Relaxed surfaces of ZrTaC2 (P4/mmm)

Miller indices refer to the conventional cell with roughly a = 3.2 Å, c = 4.6 Å. A slab's termination, or an adsorbate's site, needn't be the most stable one. Unless it was free, the lattice is the bulk crystal's, which may come from another functional.

A (110) slab (14 C, 7 Ta and 7 Zr atoms), relaxed in r2SCAN:
28
Lattice="4.5646 0 0 0 4.5809 0 0 0 28.7427" pbc="T T F"
C 0 0 7.466
Zr 0 2.29 7.509
C 2.282 2.29 7.538
Ta 2.282 0 7.697
C 0 2.29 9.739
Zr 0 0 9.815
C 2.282 0 9.773
Ta 2.282 2.29 9.823
Ta 2.282 0 12.035
C 0 0 12.084
Zr 0 2.29 12.081
C 2.282 2.29 12.1
Zr 0 0 14.371
C 2.282 0 14.371
C 0 2.29 14.371
Ta 2.282 2.29 14.371
C 2.282 2.29 16.643
C 0 0 16.658
Ta 2.282 0 16.708
Zr 0 2.29 16.662
Zr 0 0 18.927
Ta 2.282 2.29 18.92
C 2.282 0 18.97
C 0 2.29 19.003
Ta 2.282 0 21.046
Zr 0 2.29 21.234
C 2.282 2.29 21.204
C 0 0 21.276

A (001) slab (6 C, 3 Ta and 3 Zr atoms), relaxed in r2SCAN with the first 4 atoms held:
12
Lattice="3.2392 0 0 0 3.2392 0 0 0 26.4116" pbc="T T F"
Zr 0 0 12.065
C 1.62 1.62 12.065
C 0 0 14.347
Ta 1.62 1.62 14.347
Zr 0 0 7.568
C 1.62 1.62 7.564
C 0 0 9.759
Ta 1.62 1.62 9.812
Zr 0 0 16.588
C 1.62 1.62 16.691
Ta 1.62 1.62 18.76
C 0 0 18.951
